Relaxed structures from a DFT study of interstitial H near the interface of pseudomorphic Si0.5Ge0.5 on Si(001)

They can include metastable forms and reference structures, such as a clean host or a free molecule. Learned potentials proposed many of the starting structures, and made any amorphous part.

A periodic cell (Ge60HSi180, charge -1), relaxed in r2SCAN:
241
Lattice="12.174 0 0 0 12.174 0 0 0 33.1968" pbc="T T T"
Ge 7.909 0.595 0.699
Si 11.589 1.819 0.684
Si 3.043 3.024 0.742
Si 6.672 4.264 0.683
Ge 10.343 5.473 0.677
Ge 1.835 6.675 0.727
Si 5.467 7.965 0.701
Ge 9.117 9.163 0.71
Ge 0.628 10.311 0.708
Si 4.267 11.572 0.736
Ge 0.024 0.021 2.118
Si 3.651 1.208 2.121
Ge 7.249 2.451 2.116
Ge 10.994 3.629 2.108
Si 2.412 4.819 2.121
Ge 6.074 6.109 2.063
Ge 9.784 7.318 2.138
Si 1.227 8.5 2.134
Si 4.892 9.763 2.107
Si 8.479 10.962 2.134
Si 1.861 0.615 3.522
Si 5.443 1.792 3.525
Ge 9.124 3.043 3.527
Si 0.623 4.259 3.527
Ge 4.228 5.477 3.507
Ge 7.898 6.73 3.534
Si 11.633 7.881 3.525
Ge 3.055 9.151 3.518
Si 6.681 10.364 3.518
Ge 10.317 11.558 3.513
Ge 1.221 2.429 4.948
Ge 4.86 3.62 4.948
Si 0.02 6.066 4.895
Si 3.645 7.306 4.908
Si 7.284 8.563 4.902
Ge 10.99 9.702 4.911
Si 2.464 11.005 4.911
Si 6.078 12.173 4.907
Ge 9.722 1.212 4.995
Ge 8.494 4.873 4.97
Si 7.848 0.618 6.332
Ge 1.841 6.661 6.316
Ge 5.471 7.905 6.294
Ge 9.119 9.091 6.326
Ge 0.642 10.419 6.338
Si 4.263 11.598 6.283
Si 11.573 1.817 6.377
Si 3.034 3.057 6.368
Si 6.683 4.221 6.357
Ge 10.39 5.478 6.352
Ge 3.654 1.217 7.747
Si 7.26 2.415 7.72
Si 10.988 3.627 7.728
Si 2.46 4.851 7.75
Ge 1.2 8.524 7.739
Ge 4.849 9.778 7.703
Ge 8.546 10.989 7.726
Si 0.004 0.039 7.786
Ge 6.08 6.053 7.755
Si 9.717 7.28 7.76
Si 5.481 1.865 9.147
Ge 9.126 3.017 9.081
Si 7.918 6.694 9.124
Si 10.377 11.55 9.141
Si 1.817 0.621 9.161
Ge 0.625 4.24 9.158
Si 4.243 5.444 9.152
Ge 11.523 7.904 9.181
Ge 3.032 9.153 9.179
Ge 6.697 10.369 9.151
Si 4.832 3.641 10.536
Ge 8.512 4.871 10.517
Si 2.4 10.999 10.535
Ge 6.104 0.062 10.575
Ge 9.734 1.183 10.551
Si 1.262 2.417 10.572
Si 0.031 6.078 10.561
Ge 3.658 7.264 10.579
Ge 7.311 8.498 10.564
Si 10.913 9.754 10.553
Ge 10.368 5.492 11.944
Ge 0.583 10.367 11.934
Si 7.932 0.618 12.006
Ge 11.601 1.806 11.968
Si 3.05 3.048 11.957
Ge 6.665 4.22 11.953
Si 1.818 6.639 11.964
Si 5.488 7.885 11.966
Si 9.122 9.184 11.956
Ge 4.212 11.602 11.95
Ge 1.216 8.486 13.335
Ge 4.884 9.726 13.338
Si 3.643 1.257 13.351
Si 7.329 2.422 13.374
Ge 10.954 3.654 13.405
Si 2.431 4.848 13.36
Ge 6.057 6.077 13.405
Ge 9.69 7.342 13.361
Si 8.555 10.98 13.356
Si 12.155 12.153 13.386
Ge 1.824 0.616 14.742
Ge 5.476 1.828 14.771
Si 9.097 3.061 14.774
Si 0.632 4.274 14.755
Si 4.213 5.45 14.786
Si 7.904 6.664 14.785
Ge 11.54 7.95 14.797
Ge 3.059 9.078 14.79
Ge 6.73 10.378 14.768
Si 10.352 11.558 14.756
Si 6.078 0.003 16.193
Ge 9.72 1.218 16.159
Ge 1.21 2.466 16.187
Si 4.857 3.667 16.169
Si 8.511 4.863 16.16
Ge 0.009 6.071 16.185
Si 3.655 7.248 16.189
Ge 7.313 8.492 16.189
Si 10.939 9.786 16.186
Ge 2.437 10.95 16.199
Si 6.684 4.262 17.527
Si 10.319 5.461 17.549
Si 7.883 0.6 17.564
Si 11.549 1.831 17.576
Si 3.068 3.055 17.564
Si 1.847 6.694 17.575
Si 5.452 7.892 17.564
Si 9.15 9.14 17.569
Si 0.577 10.353 17.571
Si 4.282 11.568 17.575
Si 12.153 0.003 18.933
Si 3.648 1.222 18.921
Si 7.294 2.444 18.907
Si 10.937 3.657 18.923
Si 2.439 4.867 18.934
Si 6.083 6.072 18.914
Si 9.748 7.298 18.912
Si 1.212 8.519 18.915
Si 4.866 9.729 18.925
Si 8.513 10.956 18.925
Si 1.818 0.607 20.285
Si 5.469 1.835 20.274
Si 9.122 3.039 20.279
Si 0.601 4.255 20.281
Si 4.263 5.477 20.292
Si 7.909 6.69 20.265
Si 11.57 7.908 20.279
Si 3.032 9.136 20.282
Si 6.691 10.34 20.29
Si 10.329 11.564 20.296
Si 6.057 0.007 21.633
Si 1.204 2.431 21.649
Si 8.517 4.87 21.635
Si 12.171 6.081 21.641
Si 3.644 7.308 21.644
Si 7.286 8.496 21.637
Si 10.938 9.729 21.646
Si 9.718 1.214 21.653
Si 4.868 3.653 21.651
Si 2.421 10.953 21.654
Si 7.863 0.657 22.978
Si 11.552 1.811 23.008
Si 3.038 3.04 23.004
Si 6.692 4.278 23.007
Si 10.348 5.462 23.003
Si 1.82 6.692 23.004
Si 5.462 7.926 23.008
Si 9.123 9.058 22.977
Si 0.588 10.341 23.006
Si 4.251 11.561 23.007
H 10.084 11.474 23.199
Si 8.772 11.038 24.176
Si 3.66 1.22 24.366
Si 7.288 2.453 24.367
Si 10.96 3.641 24.362
Si 2.433 4.868 24.363
Si 6.082 6.101 24.364
Si 9.733 7.275 24.367
Si 1.22 8.523 24.362
Si 4.906 9.76 24.38
Si 12.162 12.165 24.372
Si 6.813 10.386 25.634
Si 1.83 0.611 25.712
Si 5.481 1.823 25.731
Si 9.132 3.036 25.724
Si 0.607 4.263 25.726
Si 4.26 5.477 25.724
Si 7.908 6.696 25.735
Si 11.56 7.918 25.722
Si 3.058 9.138 25.708
Si 10.382 11.577 25.788
Si 6.104 12.143 27.049
Si 9.739 1.224 27.114
Si 1.223 2.435 27.081
Si 4.87 3.649 27.086
Si 8.518 4.862 27.085
Si -0.001 6.093 27.085
Si 3.653 7.311 27.076
Si 7.299 8.555 27.052
Si 10.96 9.733 27.112
Si 2.445 10.961 27.073
Si 7.896 0.606 28.442
Si 3.044 3.047 28.446
Si 6.695 4.253 28.45
Si 10.346 5.478 28.445
Si 1.83 6.702 28.443
Si 5.49 7.913 28.423
Si 9.116 9.125 28.444
Si 0.627 10.348 28.443
Si 4.276 11.568 28.425
Si 11.575 1.837 28.452
Si 0.016 0.003 29.802
Si 3.654 1.212 29.796
Si 7.294 2.424 29.813
Si 10.965 3.657 29.813
Si 2.441 4.877 29.805
Si 6.08 6.087 29.797
Si 9.726 7.302 29.804
Si 1.228 8.53 29.808
Si 4.873 9.735 29.783
Si 8.519 10.96 29.803
Si 11.562 7.919 31.149
Si 1.84 0.606 31.173
Si 5.462 1.827 31.174
Si 9.131 3.036 31.161
Si 0.623 4.261 31.168
Si 4.263 5.481 31.175
Si 7.898 6.692 31.166
Si 3.06 9.133 31.163
Si 6.686 10.347 31.155
Si 10.357 11.572 31.151
Si 9.768 1.22 32.523
Si 1.238 2.435 32.538
Si 4.844 3.648 32.544
Si 8.485 4.852 32.512
Si 0.008 6.096 32.497
Si 3.674 7.319 32.53
Si 7.279 8.523 32.518
Si 10.956 9.747 32.502
Si 2.476 10.958 32.533
Si 6.056 12.162 32.52

A periodic cell (Ge60HSi180, charge -1), relaxed in r2SCAN:
241
Lattice="12.174 0 0 0 12.174 0 0 0 33.1968" pbc="T T T"
Ge 7.904 0.594 0.699
Si 11.584 1.819 0.686
Si 3.039 3.023 0.74
Si 6.671 4.265 0.682
Ge 10.341 5.472 0.675
Ge 1.829 6.673 0.725
Si 5.461 7.965 0.696
Ge 9.112 9.163 0.708
Ge 0.622 10.311 0.707
Si 4.262 11.571 0.735
Ge 0.021 0.021 2.119
Si 3.649 1.208 2.12
Ge 7.247 2.452 2.116
Ge 10.991 3.63 2.107
Si 2.41 4.818 2.12
Ge 6.071 6.11 2.061
Ge 9.781 7.318 2.135
Si 1.224 8.499 2.132
Si 4.888 9.762 2.105
Si 8.476 10.961 2.133
Si 1.859 0.615 3.521
Si 5.441 1.792 3.524
Ge 9.123 3.043 3.527
Si 0.622 4.259 3.526
Ge 4.226 5.477 3.506
Ge 7.895 6.731 3.532
Si 11.631 7.881 3.524
Ge 3.053 9.15 3.516
Si 6.678 10.363 3.517
Ge 10.314 11.557 3.513
Si 6.077 -0.001 4.905
Ge 1.22 2.429 4.946
Ge 4.859 3.621 4.947
Si 0.02 6.067 4.893
Si 3.644 7.306 4.906
Si 7.282 8.564 4.901
Ge 10.989 9.703 4.91
Si 2.463 11.005 4.91
Ge 9.721 1.213 4.994
Ge 8.493 4.874 4.968
Si 7.847 0.618 6.33
Ge 10.39 5.479 6.35
Ge 1.84 6.662 6.315
Ge 5.47 7.905 6.293
Ge 9.118 9.092 6.325
Ge 0.641 10.42 6.336
Si 4.263 11.598 6.281
Si 11.572 1.817 6.376
Si 3.034 3.057 6.366
Si 6.683 4.221 6.356
Ge 3.655 1.217 7.745
Si 7.261 2.416 7.718
Si 10.988 3.628 7.726
Si 2.46 4.851 7.748
Ge 1.201 8.525 7.738
Ge 4.85 9.779 7.702
Ge 8.548 10.99 7.724
Si 0.006 0.04 7.785
Ge 6.08 6.053 7.753
Si 9.718 7.281 7.758
Si 5.483 1.866 9.146
Ge 9.127 3.017 9.079
Si 4.244 5.445 9.15
Si 7.92 6.695 9.123
Ge 6.698 10.37 9.149
Si 10.379 11.55 9.141
Si 1.818 0.622 9.16
Ge 0.626 4.241 9.157
Ge 11.525 7.905 9.18
Ge 3.033 9.155 9.178
Ge 9.737 1.185 10.55
Si 4.835 3.642 10.534
Ge 8.516 4.872 10.515
Si 2.403 11 10.535
Ge 6.107 0.063 10.573
Si 1.264 2.419 10.57
Si 0.035 6.079 10.56
Ge 3.661 7.266 10.577
Ge 7.314 8.499 10.562
Si 10.917 9.755 10.552
Ge 10.372 5.494 11.942
Ge 0.587 10.367 11.935
Ge 4.215 11.605 11.949
Si 7.935 0.619 12.005
Ge 11.603 1.808 11.967
Si 3.052 3.051 11.955
Ge 6.669 4.222 11.95
Si 1.823 6.642 11.962
Si 5.492 7.886 11.963
Si 9.126 9.185 11.955
Si 3.647 1.26 13.349
Ge 1.22 8.486 13.337
Ge 4.888 9.728 13.335
Si 7.332 2.423 13.372
Ge 10.959 3.657 13.405
Si 2.438 4.853 13.358
Ge 6.063 6.08 13.403
Ge 9.695 7.343 13.36
Si 8.56 10.981 13.354
Si 12.159 12.155 13.384
Ge 1.829 0.618 14.739
Ge 5.48 1.833 14.77
Si 9.1 3.062 14.772
Si 0.639 4.28 14.752
Si 4.221 5.454 14.785
Si 7.91 6.666 14.784
Ge 11.544 7.949 14.799
Ge 3.066 9.08 14.789
Ge 6.734 10.378 14.764
Si 10.357 11.559 14.754
Si 6.081 0.005 16.186
Ge 9.725 1.219 16.156
Ge 1.223 2.474 16.181
Si 4.869 3.675 16.171
Si 8.515 4.863 16.158
Ge 0.012 6.071 16.19
Si 3.666 7.251 16.189
Ge 7.318 8.494 16.187
Si 10.945 9.787 16.185
Ge 2.446 10.953 16.198
Si 6.693 4.276 17.535
Si 7.885 0.599 17.556
Si 11.56 1.84 17.564
Si 3.079 3.06 17.564
Si 10.318 5.459 17.553
Si 1.857 6.696 17.571
Si 5.462 7.894 17.568
Si 9.155 9.143 17.568
Si 0.585 10.355 17.567
Si 4.293 11.565 17.575
Si 0 0.018 18.916
Si 3.663 1.224 18.918
Si 7.296 2.441 18.901
Si 10.942 3.653 18.927
Si 2.449 4.871 18.933
Si 6.105 6.087 18.931
Si 9.738 7.295 18.912
Si 1.228 8.522 18.913
Si 4.886 9.733 18.93
Si 8.504 10.957 18.921
Si 1.834 0.61 20.276
Si 5.482 1.832 20.279
Si 9.116 3.039 20.28
Si 0.607 4.264 20.278
Si 4.273 5.484 20.291
Si 7.912 6.735 20.303
Si 11.573 7.898 20.253
Si 3.049 9.139 20.281
Si 6.713 10.309 20.31
Si 10.341 11.578 20.255
Si 9.732 1.214 21.643
Si 1.215 2.434 21.635
Si 4.872 3.654 21.648
Si 8.513 4.876 21.627
Si 12.172 6.088 21.644
Si 3.668 7.315 21.647
Si 10.991 9.749 21.57
Si 2.439 10.962 21.646
Si 6.092 12.17 21.625
Si 7.426 8.559 21.729
Si 7.893 0.625 22.998
Si 11.567 1.817 23
Si 3.04 3.043 22.999
Si 6.695 4.277 23.006
Si 10.34 5.45 22.994
Si 1.833 6.697 22.997
Si 5.516 7.933 22.978
Si 0.598 10.341 22.985
Si 4.27 11.57 22.991
Si 9.385 9.214 23.189
H 10.694 9.652 24.163
Si 4.86 9.735 24.349
Si 3.648 1.215 24.357
Si 7.3 2.449 24.36
Si 10.956 3.639 24.36
Si 2.427 4.868 24.359
Si 6.071 6.102 24.357
Si 9.732 7.233 24.387
Si 1.198 8.517 24.35
Si 8.473 11.007 24.388
Si 12.16 12.16 24.351
Si 1.814 0.608 25.709
Si 5.474 1.827 25.718
Si 9.129 3.039 25.727
Si 0.602 4.263 25.724
Si 4.252 5.477 25.717
Si 7.895 6.673 25.728
Si 11.55 7.907 25.713
Si 3.03 9.125 25.702
Si 6.664 10.355 25.725
Si 10.332 11.561 25.714
Si 6.072 0.002 27.087
Si 9.744 1.214 27.088
Si 1.213 2.435 27.077
Si 4.867 3.652 27.08
Si 8.515 4.859 27.092
Si 0.002 6.094 27.087
Si 3.642 7.305 27.073
Si 7.3 8.521 27.073
Si 10.942 9.735 27.072
Si 2.425 10.954 27.067
Si 7.906 0.61 28.44
Si 11.564 1.834 28.447
Si 3.04 3.045 28.439
Si 10.348 5.475 28.444
Si 1.826 6.694 28.447
Si 5.472 7.906 28.429
Si 9.123 9.132 28.442
Si 0.598 10.349 28.429
Si 4.244 11.567 28.438
Si 6.691 4.248 28.451
Si 0.007 0.003 29.798
Si 3.641 1.218 29.802
Si 7.292 2.421 29.814
Si 10.958 3.654 29.81
Si 2.44 4.872 29.806
Si 6.076 6.081 29.798
Si 9.726 7.301 29.799
Si 1.214 8.531 29.796
Si 4.862 9.733 29.786
Si 8.512 10.96 29.802
Si 11.557 7.918 31.147
Si 10.351 11.572 31.149
Si 1.828 0.606 31.175
Si 5.458 1.824 31.174
Si 9.127 3.035 31.162
Si 0.618 4.257 31.164
Si 4.26 5.477 31.177
Si 7.896 6.694 31.16
Si 3.044 9.133 31.158
Si 6.678 10.348 31.153
Si 9.763 1.219 32.524
Si 1.231 2.435 32.539
Si 4.844 3.645 32.545
Si 8.482 4.853 32.51
Si 0.004 6.094 32.493
Si 3.665 7.318 32.526
Si 7.274 8.522 32.515
Si 10.951 9.746 32.5
Si 2.469 10.957 32.532
Si 6.051 12.161 32.521

A periodic cell (Ge60HSi180, charge -1), relaxed in r2SCAN:
241
Lattice="12.174 0 0 0 12.174 0 0 0 33.1968" pbc="T T T"
Ge 7.905 0.596 0.697
Si 11.586 1.819 0.684
Si 3.039 3.024 0.742
Si 6.669 4.263 0.682
Ge 10.343 5.472 0.676
Ge 1.832 6.674 0.725
Si 5.463 7.965 0.699
Ge 9.114 9.163 0.709
Ge 0.625 10.313 0.707
Si 4.264 11.573 0.735
Ge 0.023 0.022 2.118
Si 3.65 1.209 2.121
Ge 7.247 2.452 2.117
Ge 10.994 3.63 2.107
Si 2.411 4.82 2.121
Ge 6.073 6.11 2.061
Ge 9.784 7.318 2.136
Si 1.226 8.5 2.132
Si 4.89 9.764 2.105
Si 8.478 10.963 2.132
Si 1.86 0.615 3.521
Si 5.443 1.793 3.525
Ge 9.124 3.043 3.526
Si 0.623 4.26 3.527
Ge 4.228 5.478 3.506
Ge 7.898 6.731 3.532
Si 11.633 7.882 3.524
Ge 3.055 9.151 3.516
Si 6.68 10.364 3.517
Ge 10.316 11.559 3.512
Si 6.079 0 4.906
Ge 1.222 2.43 4.947
Ge 4.861 3.622 4.947
Si 0.021 6.068 4.894
Si 3.646 7.307 4.906
Si 7.285 8.564 4.901
Ge 10.991 9.704 4.91
Si 2.465 11.006 4.91
Ge 9.723 1.214 4.994
Ge 8.495 4.874 4.968
Si 7.849 0.619 6.331
Ge 1.843 6.663 6.315
Ge 5.473 7.906 6.293
Ge 9.12 9.092 6.325
Ge 0.643 10.42 6.336
Si 4.265 11.599 6.282
Si 11.574 1.818 6.376
Si 3.036 3.058 6.367
Si 6.685 4.222 6.356
Ge 10.392 5.48 6.351
Ge 3.657 1.218 7.746
Si 7.263 2.417 7.719
Si 10.991 3.628 7.727
Si 2.463 4.852 7.749
Ge 1.203 8.526 7.738
Ge 4.852 9.78 7.702
Ge 8.55 10.99 7.724
Si 0.007 0.041 7.785
Ge 6.083 6.054 7.754
Si 9.72 7.282 7.758
Si 5.485 1.867 9.146
Ge 9.13 3.018 9.079
Si 7.922 6.695 9.123
Ge 6.7 10.37 9.149
Si 10.381 11.551 9.14
Si 1.82 0.623 9.16
Ge 0.629 4.241 9.157
Si 4.246 5.446 9.15
Ge 11.527 7.905 9.18
Ge 3.035 9.155 9.178
Si 4.837 3.643 10.535
Ge 8.518 4.873 10.516
Si 2.405 11.001 10.535
Ge 6.109 0.064 10.573
Ge 9.74 1.185 10.55
Si 1.267 2.419 10.571
Si 0.037 6.08 10.56
Ge 3.663 7.266 10.578
Ge 7.316 8.5 10.562
Si 10.918 9.756 10.552
Ge 10.375 5.493 11.942
Ge 0.589 10.368 11.934
Ge 4.218 11.606 11.949
Si 7.937 0.62 12.004
Ge 11.606 1.808 11.968
Si 3.055 3.05 11.957
Ge 6.67 4.223 11.952
Si 1.824 6.641 11.963
Si 5.494 7.887 11.964
Si 9.127 9.185 11.955
Ge 1.222 8.488 13.336
Ge 4.892 9.73 13.335
Si 3.651 1.26 13.352
Si 7.335 2.424 13.372
Ge 10.962 3.656 13.406
Si 2.437 4.852 13.358
Ge 6.063 6.081 13.405
Ge 9.698 7.344 13.358
Si 8.563 10.982 13.354
Si 12.162 12.156 13.385
Ge 1.831 0.619 14.742
Ge 5.485 1.833 14.772
Si 9.103 3.061 14.772
Si 0.641 4.276 14.756
Si 4.218 5.455 14.785
Si 7.914 6.666 14.782
Ge 11.547 7.95 14.798
Ge 3.068 9.083 14.786
Ge 6.737 10.381 14.766
Si 10.36 11.56 14.755
Si 6.089 0.006 16.192
Ge 9.729 1.22 16.158
Ge 1.222 2.469 16.189
Si 4.866 3.674 16.169
Si 8.518 4.864 16.157
Ge 0.015 6.072 16.187
Si 3.663 7.255 16.186
Ge 7.325 8.495 16.185
Si 10.949 9.788 16.186
Ge 2.448 10.953 16.198
Si 6.692 4.272 17.527
Si 10.325 5.455 17.549
Si 7.894 0.603 17.564
Si 11.559 1.834 17.574
Si 3.081 3.057 17.568
Si 1.855 6.704 17.572
Si 5.466 7.893 17.558
Si 9.159 9.143 17.569
Si 0.587 10.356 17.569
Si 4.294 11.572 17.573
Si 12.17 0.008 18.927
Si 3.665 1.223 18.928
Si 7.297 2.449 18.901
Si 10.942 3.653 18.927
Si 2.451 4.877 18.925
Si 6.095 6.082 18.921
Si 9.753 7.295 18.907
Si 1.215 8.524 18.919
Si 4.883 9.73 18.916
Si 8.53 10.962 18.929
Si 1.83 0.612 20.284
Si 5.489 1.833 20.285
Si 9.115 3.039 20.279
Si 0.613 4.267 20.268
Si 4.272 5.476 20.291
Si 7.922 6.703 20.276
Si 11.563 7.908 20.277
Si 3.051 9.134 20.269
Si 6.703 10.345 20.288
Si 10.353 11.575 20.295
Si 6.099 0.007 21.649
Si 1.234 2.457 21.633
Si 8.525 4.875 21.636
Si 0.005 6.086 21.638
Si 3.656 7.308 21.64
Si 10.967 9.742 21.644
Si 2.463 10.953 21.635
Si 9.746 1.226 21.653
Si 4.88 3.653 21.654
Si 7.316 8.522 21.651
Si 7.926 0.613 23.011
Si 11.57 1.897 22.974
Si 3.056 3.032 23.008
Si 6.706 4.267 23.007
Si 10.347 5.491 23.002
Si 1.833 6.682 23.002
Si 5.481 7.918 23.003
Si 9.141 9.144 23.009
Si 0.652 10.297 22.971
Si 4.27 11.575 23.006
H 10.606 11.653 23.197
Si 11.916 12.09 24.171
Si 3.613 1.2 24.381
Si 7.299 2.434 24.365
Si 10.963 3.679 24.367
Si 2.438 4.858 24.361
Si 6.087 6.091 24.365
Si 9.735 7.313 24.361
Si 1.231 8.504 24.363
Si 4.86 9.74 24.364
Si 8.528 10.963 24.373
Si 1.704 0.572 25.63
Si 5.461 1.821 25.71
Si 9.135 3.038 25.721
Si 0.613 4.263 25.733
Si 4.26 5.476 25.723
Si 7.914 6.697 25.726
Si 11.563 7.92 25.723
Si 3.038 9.136 25.727
Si 6.687 10.346 25.713
Si 10.308 11.554 25.787
Si 1.221 2.404 27.05
Si 2.414 10.99 27.045
Si 9.732 1.224 27.113
Si 4.865 3.644 27.08
Si 8.52 4.863 27.083
Si 0.001 6.094 27.085
Si 3.648 7.306 27.08
Si 7.296 8.524 27.081
Si 10.954 9.733 27.111
Si 6.073 12.172 27.075
Si 7.892 0.613 28.446
Si 11.578 1.835 28.441
Si 3.028 3.04 28.428
Si 6.691 4.254 28.443
Si 10.347 5.477 28.444
Si 1.826 6.703 28.447
Si 5.474 7.906 28.439
Si 0.622 10.354 28.437
Si 4.239 11.564 28.424
Si 9.119 9.123 28.453
Si 0.01 0.004 29.799
Si 3.643 1.217 29.792
Si 7.288 2.429 29.815
Si 10.963 3.652 29.806
Si 2.438 4.869 29.798
Si 6.077 6.079 29.802
Si 9.724 7.296 29.809
Si 1.222 8.535 29.803
Si 4.862 9.74 29.785
Si 8.513 10.961 29.803
Si 11.56 7.919 31.149
Si 10.353 11.574 31.149
Si 1.834 0.607 31.172
Si 5.454 1.828 31.171
Si 9.129 3.036 31.159
Si 0.62 4.258 31.163
Si 4.256 5.478 31.174
Si 7.894 6.69 31.168
Si 3.051 9.134 31.164
Si 6.679 10.348 31.154
Si 9.764 1.22 32.522
Si 1.234 2.435 32.537
Si 4.84 3.647 32.545
Si 8.483 4.85 32.513
Si 0.006 6.094 32.493
Si 3.67 7.318 32.527
Si 7.275 8.523 32.517
Si 10.953 9.747 32.501
Si 2.471 10.96 32.533
Si 6.052 12.164 32.518
